Relaxed structures: P-3m1 CaCd2Sb2(0001) on Fd-3m Si(111)

3 cells of CaCd2Sb2(0001) on 4 of Si(111), with [01-10] along [10-1]; the film is strained by −5.0% and −5.0% in the plane and +3.9% along its normal. The learned potential PET-MAD placed the film on the substrate, for up to three pairs of terminations. DFT then relaxed up to 6 Å on each side of the interface, with the rest of the substrate held and the rest of the film rigid, and the same atoms of each slab alone.

The interface (9 Ca, 18 Cd, 4 H, 18 Sb and 64 Si atoms), relaxed in r2SCAN+rVV10:
113
Lattice="7.6806 0 0 -3.8403 6.6516 0 0 0 61.44" pbc="T T F"
H 0.012 0.006 6.64
H 3.852 0.006 6.64
H -1.909 3.332 6.64
H 1.932 3.332 6.64
Si 0.009 0.004 8.134
Si 3.849 0.004 8.134
Si -1.912 3.33 8.134
Si 1.929 3.33 8.134
Si 1.928 1.111 8.89
Si 5.768 1.111 8.89
Si 0.008 4.437 8.89
Si 3.848 4.437 8.89
Si 1.929 1.112 11.239
Si 5.77 1.112 11.239
Si 0.009 4.438 11.239
Si 3.85 4.438 11.239
Si 0.01 2.22 12.018
Si 3.85 2.22 12.018
Si -1.911 5.546 12.018
Si 1.93 5.546 12.018
Si 0 2.217 14.365
Si 3.84 2.217 14.365
Si -1.92 5.543 14.365
Si 1.92 5.543 14.365
Si 0 0 15.149
Si 3.84 0 15.149
Si -1.92 3.326 15.149
Si 1.92 3.326 15.149
Si 0 0 17.501
Si 3.84 0 17.501
Si -1.92 3.326 17.501
Si 1.92 3.326 17.501
Si 1.92 1.109 18.285
Si 5.76 1.109 18.285
Si 0 4.434 18.285
Si 3.84 4.434 18.285
Si 1.92 1.109 20.637
Si 5.76 1.109 20.637
Si 0 4.434 20.637
Si 3.84 4.434 20.637
Si 0 2.217 21.42
Si 3.84 2.217 21.42
Si -1.92 5.543 21.42
Si 1.92 5.543 21.42
Si 0 2.217 23.772
Si 3.84 2.217 23.772
Si -1.92 5.543 23.772
Si 1.92 5.543 23.772
Si 0 0 24.556
Si 3.84 0 24.556
Si -1.92 3.326 24.556
Si 1.92 3.326 24.556
Si 0.022 0.003 26.912
Si 1.902 3.343 26.912
Si 5.75 3.301 26.912
Si -0.002 6.65 26.932
Si 1.926 1.137 27.707
Si 5.78 1.083 27.706
Si -0.033 4.425 27.706
Si 3.838 4.433 27.664
Si 3.835 4.432 30.019
Si 1.949 1.141 30.081
Si 5.768 1.059 30.079
Si -0.052 4.444 30.08
Si 3.891 2.236 30.81
Si 1.906 5.481 30.811
Si -1.973 5.578 30.81
Si -0.006 2.214 30.88
Cd 4.789 2.273 33.232
Cd 1.489 4.678 33.232
Cd -2.469 6.332 33.231
Sb -0.012 2.208 33.555
Sb -0.016 6.643 34.51
Sb 3.83 4.424 34.701
Ca 6.408 0.104 36.129
Ca 2.428 2.169 36.125
Ca -1.2 4.34 36.124
Sb 5.085 2.213 38.055
Sb 1.28 4.433 38.059
Sb -2.573 6.617 38.054
Cd -0.017 2.202 39.178
Cd 3.823 4.419 39.178
Cd -0.017 6.637 39.178
Cd 5.102 2.201 41.056
Cd 1.262 4.418 41.056
Cd -2.579 6.636 41.056
Sb -0.019 2.201 42.192
Sb 3.822 4.419 42.192
Sb -0.018 6.636 42.192
Ca 2.543 2.2 44.056
Ca -1.297 4.418 44.056
Ca 2.543 6.635 44.056
Sb 5.104 2.202 45.92
Sb 1.264 4.419 45.92
Sb -2.577 6.636 45.92
Cd -0.017 2.202 47.056
Cd 3.823 4.419 47.056
Cd -0.017 6.637 47.056
Cd 5.102 2.201 48.933
Cd 1.262 4.418 48.933
Cd -2.579 6.636 48.933
Sb -0.019 2.201 50.07
Sb 3.822 4.419 50.07
Sb -0.018 6.636 50.07
Ca 2.542 2.2 51.921
Ca -1.298 4.417 51.921
Ca 2.542 6.634 51.921
Sb 5.1 2.201 53.912
Sb 1.26 4.418 53.912
Sb -2.58 6.636 53.912
Cd -0.019 2.197 54.694
Cd 3.821 4.415 54.694
Cd -0.019 6.632 54.694

The strained slab of P-3m1 CaCd2Sb2(0001) alone (9 Ca, 18 Cd and 18 Sb atoms), relaxed in r2SCAN+rVV10:
45
Lattice="7.6806 0 0 -3.8403 6.6516 0 0 0 34.56" pbc="T T F"
Cd 5.097 2.203 6.666
Cd 1.258 4.42 6.658
Cd -2.583 6.635 6.667
Sb -0.022 2.203 7.463
Sb 3.816 4.419 7.469
Sb -0.022 6.635 7.466
Ca 2.537 2.202 9.418
Ca -1.301 4.419 9.417
Ca 2.538 6.638 9.418
Sb 5.099 2.203 11.276
Sb 1.259 4.42 11.276
Sb -2.582 6.638 11.276
Cd -0.021 2.204 12.4
Cd 3.819 4.421 12.4
Cd -0.021 6.638 12.4
Cd 5.098 2.203 14.278
Cd 1.258 4.42 14.278
Cd -2.583 6.637 14.278
Sb -0.022 2.203 15.414
Sb 3.818 4.42 15.414
Sb -0.022 6.638 15.414
Ca 2.539 2.202 17.278
Ca -1.301 4.419 17.278
Ca 2.539 6.637 17.278
Sb 5.1 2.204 19.142
Sb 1.26 4.421 19.142
Sb -2.58 6.638 19.142
Cd -0.021 2.204 20.277
Cd 3.819 4.421 20.277
Cd -0.021 6.638 20.277
Cd 5.098 2.203 22.155
Cd 1.258 4.42 22.155
Cd -2.583 6.637 22.155
Sb -0.022 2.203 23.292
Sb 3.818 4.42 23.292
Sb -0.022 6.638 23.292
Ca 2.538 2.201 25.143
Ca -1.302 4.418 25.143
Ca 2.538 6.636 25.143
Sb 5.096 2.203 27.134
Sb 1.256 4.42 27.134
Sb -2.584 6.637 27.134
Cd -0.023 2.199 27.916
Cd 3.817 4.416 27.916
Cd -0.023 6.633 27.916
